Relaxed structures: R-3c AlF3(0001) on R-3c Ga2O3(0001)

2 cells of AlF3(0001) on 2 of Ga2O3(0001), with [11-20] along [1-210]; the film is strained by +4.0% and +4.0% in the plane and −2.2% along its normal. The learned potential PET-MAD placed the film on the substrate, for up to three pairs of terminations. DFT then relaxed up to 6 Å on each side of the interface, with the rest of the substrate held and the rest of the film rigid, and the same atoms of each slab alone.

The interface (18 Al, 54 F, 32 Ga and 48 O atoms), relaxed in r2SCAN+rVV10:
152
Lattice="4.9855 0 0 0 8.6351 0 0 0 50.4" pbc="T T F"
Ga 0 2.878 6.718
Ga 2.492 7.196 6.718
O 1.554 0.06 6.852
O 4.154 1.317 6.853
O 1.766 2.94 6.851
O 4.047 4.377 6.852
O 1.662 5.634 6.853
O 4.259 7.258 6.851
Ga 2.492 1.438 7.741
Ga 4.984 5.756 7.741
Ga 4.985 0 8.095
Ga 2.492 4.318 8.095
O 3.268 0.106 9.091
O 0.952 1.434 9.092
O 3.258 2.776 9.091
O 0.775 4.424 9.091
O 3.445 5.751 9.092
O 0.765 7.094 9.091
Ga 4.985 2.879 9.948
Ga 2.492 7.196 9.948
Ga 2.493 1.44 10.511
Ga 0 5.757 10.511
O 4.229 1.568 11.342
O 1.513 2.878 11.342
O 4.229 4.188 11.342
O 1.736 5.886 11.342
O 4.005 7.196 11.342
O 1.736 8.506 11.342
Ga 0 0 12.166
Ga 2.493 4.318 12.166
Ga 0 2.878 12.755
Ga 2.493 7.196 12.755
O 3.473 0 13.579
O 0.756 1.31 13.579
O 3.249 3.008 13.579
O 0.98 4.318 13.579
O 3.249 5.628 13.579
O 0.756 7.325 13.579
Ga 2.493 1.439 14.403
Ga 0 5.757 14.403
Ga 0 0 14.991
Ga 2.493 4.318 14.991
O 1.736 0.129 15.816
O 4.005 1.439 15.816
O 1.736 2.749 15.816
O 4.229 4.447 15.816
O 1.513 5.757 15.816
O 4.229 7.067 15.816
Ga 0 2.878 16.64
Ga 2.493 7.196 16.64
Ga 2.493 1.439 17.228
Ga 0 5.757 17.228
O 0.767 1.579 18.035
O 3.474 2.881 18.041
O 3.252 8.495 18.031
O 0.759 4.202 18.063
O 3.236 5.879 18.058
O 0.974 7.195 18.051
Ga 0.004 0.023 18.84
Ga 2.493 4.296 18.882
Ga 2.494 7.212 19.441
Ga 4.981 2.866 19.481
O 4.186 1.304 20.212
O 1.714 3.039 20.312
O 4.005 4.344 20.266
O 4.234 7.272 20.266
O 1.52 8.615 20.283
O 1.759 5.657 20.367
Ga 4.985 5.728 21.044
Ga 2.498 1.486 21.293
Ga 4.98 8.625 21.578
Ga 2.46 4.342 21.746
O 3.337 0.126 22.404
O 0.933 1.339 22.435
O 3.288 2.858 22.436
O 0.693 4.448 22.629
O 0.664 7.02 22.618
O 3.412 5.786 22.677
Ga 2.433 7.371 23.019
Ga 4.968 2.68 23.181
Al 4.941 5.701 23.825
F 2.047 8.242 24.703
F 4.07 1.907 24.776
F 1.247 2.832 24.755
F 4.371 4.382 24.92
F 1.462 5.924 24.887
F 3.988 6.821 24.922
Al 4.937 2.881 25.967
Al 2.468 7.102 25.978
F 0.365 1.407 26.938
F 1.015 7.534 26.934
F 3.495 8.214 26.946
F 3.48 3.211 26.972
F 0.976 3.927 27.01
F 2.859 5.701 26.985
Al 2.445 4.262 28.003
Al 4.948 8.605 27.96
F 1.399 0.349 28.992
F 3.885 1.003 28.996
F 2.061 2.832 29.018
F 3.892 4.659 29.012
F 1.411 5.333 29.025
F 4.575 7.149 28.983
Al 2.453 1.395 30.03
Al 4.945 5.713 30.03
F 1.003 1.771 31.046
F 3.494 2.466 31.047
F 3.495 6.089 31.046
F 1.001 6.783 31.047
F 0.355 4.275 31.053
F 2.847 8.593 31.053
Al 4.94 2.832 32.066
Al 2.447 7.15 32.066
F 4.537 1.394 33.086
F 1.399 3.212 33.081
F 3.903 3.905 33.079
F 2.044 5.712 33.086
F 3.892 7.53 33.081
F 1.41 8.223 33.079
Al 2.453 4.274 34.098
Al 4.945 8.591 34.098
F 3.495 0.332 35.113
F 1.001 1.027 35.115
F 2.847 2.836 35.121
F 1.003 4.65 35.113
F 3.494 5.344 35.115
F 0.355 7.154 35.121
Al 2.447 1.393 36.133
Al 4.94 5.711 36.133
F 4.541 4.266 37.125
F 3.878 1.784 37.16
F 1.373 2.41 37.19
F 1.412 6.088 37.151
F 3.922 6.768 37.198
F 2.082 8.57 37.17
Al 4.914 2.856 38.197
Al 2.471 7.126 38.188
F 3.47 3.247 39.195
F 0.962 3.975 39.154
F 2.845 5.712 39.238
F 1.012 7.488 39.197
F 3.469 8.264 39.246
F 0.234 1.422 39.261
Al 4.983 8.546 40.168
Al 2.387 4.218 40.257
F 4.291 7.17 41.221
F 1.89 3.019 41.308
F 3.863 4.618 41.317
F 1.433 5.53 41.258
F 0.935 0.333 41.465
Al 4.905 5.768 42.025
F 4.907 5.835 43.652

The strained slab of R-3c AlF3(0001) alone (18 Al and 54 F atoms), relaxed in r2SCAN+rVV10:
72
Lattice="4.9855 0 0 0 8.6351 0 0 0 34.56" pbc="T T F"
F 4.859 5.69 6.729
Al 4.955 5.778 8.341
F 4.934 1.952 8.759
F 1.511 6.083 9.013
F 3.92 6.889 9.106
F 4.531 4.348 9.18
F 2.002 8.602 9.187
Al 2.428 7.296 10.128
Al 4.91 2.788 10.163
F 1.111 3.8 11.007
F 3.492 3.179 11.117
F 2.816 5.719 11.101
F 0.332 1.399 11.214
F 0.98 7.465 11.214
F 3.501 8.195 11.244
Al 2.461 4.285 12.142
Al 4.952 8.578 12.204
F 1.412 0.334 13.213
F 3.909 1.007 13.241
F 2.084 2.835 13.174
F 3.887 4.669 13.17
F 1.362 5.287 13.152
F 4.563 7.152 13.247
Al 2.455 1.389 14.227
Al 4.947 5.706 14.227
F 1.005 1.765 15.242
F 3.496 2.46 15.244
F 0.357 4.269 15.25
F 3.498 6.083 15.242
F 1.003 6.777 15.244
F 2.849 8.587 15.25
Al 4.942 2.826 16.262
Al 2.449 7.144 16.262
F 4.539 1.388 17.282
F 1.401 3.206 17.278
F 3.905 3.899 17.276
F 2.046 5.706 17.282
F 3.894 7.524 17.278
F 1.412 8.216 17.276
Al 2.455 4.267 18.294
Al 4.947 8.585 18.294
F 3.498 0.326 19.31
F 1.003 1.02 19.312
F 2.849 2.83 19.317
F 1.005 4.643 19.31
F 3.496 5.338 19.312
F 0.357 7.147 19.317
Al 2.449 1.387 20.33
Al 4.942 5.704 20.33
F 4.543 4.26 21.321
F 1.414 6.081 21.348
F 3.88 1.778 21.356
F 1.375 2.404 21.387
F 3.924 6.762 21.395
F 2.084 8.564 21.366
Al 4.916 2.85 22.393
Al 2.473 7.12 22.384
F 3.472 3.241 23.391
F 0.964 3.969 23.351
F 2.847 5.706 23.434
F 1.014 7.481 23.394
F 3.471 8.257 23.442
F 0.236 1.416 23.458
Al 0 8.539 24.364
Al 2.389 4.212 24.453
F 4.293 7.163 25.417
F 1.892 3.013 25.505
F 3.865 4.611 25.513
F 1.435 5.524 25.455
F 0.937 0.327 25.662
Al 4.907 5.761 26.221
F 4.909 5.829 27.849

The interface (18 Al, 54 F, 32 Ga and 48 O atoms), relaxed in r2SCAN+rVV10:
152
Lattice="4.9855 0 0 0 8.6351 0 0 0 50.4" pbc="T T F"
Ga 0 2.878 6.554
Ga 2.492 7.196 6.554
O 1.554 0.06 6.689
O 4.154 1.317 6.689
O 1.766 2.94 6.688
O 4.047 4.377 6.689
O 1.662 5.634 6.689
O 4.259 7.258 6.688
Ga 2.492 1.438 7.577
Ga 4.984 5.756 7.577
Ga 4.985 0 7.931
Ga 2.492 4.318 7.931
O 3.268 0.106 8.927
O 0.952 1.434 8.928
O 3.258 2.776 8.927
O 0.775 4.424 8.927
O 3.445 5.751 8.928
O 0.765 7.094 8.927
Ga 4.985 2.879 9.784
Ga 2.492 7.196 9.784
Ga 2.493 1.44 10.347
Ga 0 5.757 10.347
O 4.229 1.568 11.178
O 1.513 2.878 11.178
O 4.229 4.188 11.178
O 1.736 5.886 11.178
O 4.005 7.196 11.178
O 1.736 8.506 11.178
Ga 0 0 12.002
Ga 2.493 4.318 12.002
Ga 0 2.878 12.591
Ga 2.493 7.196 12.591
O 3.473 0 13.415
O 0.756 1.31 13.415
O 3.249 3.008 13.415
O 0.98 4.318 13.415
O 3.249 5.628 13.415
O 0.756 7.325 13.415
Ga 2.493 1.439 14.239
Ga 0 5.757 14.239
Ga 0 0 14.828
Ga 2.493 4.318 14.828
O 1.736 0.129 15.652
O 4.005 1.439 15.652
O 1.736 2.749 15.652
O 4.229 4.447 15.652
O 1.513 5.757 15.652
O 4.229 7.067 15.652
Ga 0 2.878 16.476
Ga 2.493 7.196 16.476
Ga 2.493 1.439 17.064
Ga 0 5.757 17.064
O 0.75 1.563 17.885
O 3.468 2.885 17.883
O 0.762 4.188 17.884
O 3.243 5.881 17.879
O 0.973 7.205 17.883
O 3.252 8.507 17.882
Ga 4.979 0.002 18.719
Ga 2.492 4.319 18.712
Ga 4.982 2.877 19.276
Ga 2.483 7.2 19.266
O 1.535 0.008 20.137
O 4.201 1.338 20.139
O 1.72 2.979 20.138
O 4.029 4.319 20.131
O 1.71 5.655 20.129
O 4.202 7.302 20.13
Ga 2.48 1.443 21.139
Ga 4.975 5.759 21.122
Ga 4.97 0.013 21.48
Ga 2.483 4.314 21.471
O 0.704 7.14 22.35
O 3.309 0.129 22.377
O 0.921 1.38 22.393
O 3.202 2.82 22.382
O 0.83 4.453 22.374
O 3.424 5.689 22.36
Ga 4.976 2.894 22.539
Ga 2.478 7.193 22.457
F 2.306 6.95 24.647
F 4.938 2.896 24.73
F 4.376 0.263 25.467
Al 4.64 1.833 25.953
Al 2.263 6.748 26.245
F 0.775 6.245 26.939
F 3.264 1.998 27.046
F 3.333 5.626 26.976
F 0.895 1.376 27.101
F 0.106 3.763 27.118
F 2.559 8.143 27.179
Al 4.76 5.162 28.056
Al 2.253 1.006 28.157
F 4.401 6.716 29.048
F 3.698 0.584 29.134
F 1.205 4.92 29.13
F 1.877 2.422 29.158
F 3.661 4.262 29.153
F 1.193 8.58 29.17
Al 4.732 8.142 30.148
Al 2.236 3.856 30.167
F 0.139 0.961 31.184
F 3.278 2.771 31.179
F 0.787 3.465 31.177
F 2.631 5.279 31.184
F 0.785 7.088 31.179
F 3.28 7.783 31.177
Al 4.724 2.404 32.197
Al 2.231 6.722 32.197
F 3.687 1.331 33.211
F 1.183 2.024 33.212
F 4.321 3.842 33.217
F 1.194 5.649 33.211
F 3.676 6.342 33.212
F 1.828 8.16 33.217
Al 2.237 0.963 34.229
Al 4.729 5.28 34.229
F 0.787 0.587 35.245
F 0.785 4.21 35.246
F 3.28 4.904 35.245
F 3.278 8.527 35.246
F 2.631 2.4 35.252
F 0.139 6.718 35.252
Al 2.231 3.843 36.264
Al 4.724 8.161 36.264
F 4.321 0.964 37.285
F 1.194 2.771 37.278
F 3.676 3.463 37.28
F 1.828 5.281 37.285
F 3.687 7.088 37.278
F 1.183 7.781 37.28
Al 4.724 2.415 38.311
Al 2.24 6.716 38.284
F 0.786 1.353 39.338
F 3.283 2.009 39.33
F 3.275 5.657 39.328
F 0.821 6.322 39.317
F 2.633 8.154 39.277
F 0.097 3.855 39.388
Al 2.227 0.905 40.323
Al 4.714 5.379 40.375
F 4.375 6.795 41.333
F 3.6 0.531 41.362
F 1.887 2.373 41.363
F 1.218 8.478 41.356
F 3.702 4.298 41.474
F 1.145 4.919 41.469
Al 2.227 3.81 42.235
Al 4.797 8.462 42.471
F 0.174 1.328 43.137
F 4.452 7.453 43.726
F 2.241 3.794 43.85

The strained slab of R-3c AlF3(0001) alone (18 Al and 54 F atoms), relaxed in r2SCAN+rVV10:
72
Lattice="4.9855 0 0 0 8.6351 0 0 0 33.6" pbc="T T F"
F 2.192 6.745 7.181
F 4.915 3.09 7.329
F 4.238 0.557 7.939
Al 4.617 2.065 8.575
Al 2.226 6.725 8.789
F 3.312 5.622 9.552
F 0.757 6.229 9.55
F 0.848 1.363 9.66
F 3.215 2.071 9.689
F 0.075 3.733 9.723
F 2.549 8.15 9.68
Al 2.214 0.993 10.708
Al 4.72 5.158 10.652
F 4.354 6.688 11.636
F 3.653 0.543 11.694
F 3.618 4.234 11.721
F 1.165 4.889 11.711
F 1.159 8.54 11.715
F 1.818 2.383 11.754
Al 2.201 3.824 12.745
Al 4.703 8.122 12.718
F 0.109 0.935 13.758
F 3.248 2.744 13.752
F 0.757 3.439 13.751
F 2.602 5.253 13.758
F 0.755 7.062 13.752
F 3.25 7.757 13.751
Al 4.694 2.378 14.77
Al 2.201 6.696 14.77
F 3.657 1.305 15.784
F 1.153 1.998 15.786
F 4.291 3.816 15.791
F 1.165 5.623 15.784
F 3.646 6.316 15.786
F 1.799 8.134 15.791
Al 2.207 0.937 16.803
Al 4.7 5.254 16.803
F 0.757 0.561 17.818
F 2.602 2.374 17.826
F 0.755 4.184 17.82
F 3.25 4.878 17.818
F 0.109 6.692 17.826
F 3.248 8.501 17.82
Al 2.201 3.817 18.838
Al 4.694 8.135 18.838
F 4.291 0.938 19.858
F 1.165 2.745 19.852
F 3.646 3.437 19.854
F 1.799 5.255 19.858
F 3.657 7.062 19.852
F 1.153 7.755 19.854
Al 4.694 2.389 20.884
Al 2.21 6.69 20.857
F 0.757 1.327 21.912
F 3.253 1.982 21.904
F 3.245 5.631 21.902
F 0.792 6.296 21.891
F 2.604 8.127 21.85
F 0.068 3.829 21.961
Al 2.197 0.879 22.897
Al 4.685 5.353 22.948
F 3.57 0.505 23.936
F 1.857 2.347 23.937
F 4.345 6.769 23.907
F 1.189 8.452 23.93
F 3.672 4.272 24.048
F 1.115 4.893 24.043
Al 2.197 3.784 24.809
Al 4.768 8.436 25.044
F 0.144 1.302 25.711
F 4.423 7.427 26.299
F 2.211 3.768 26.423
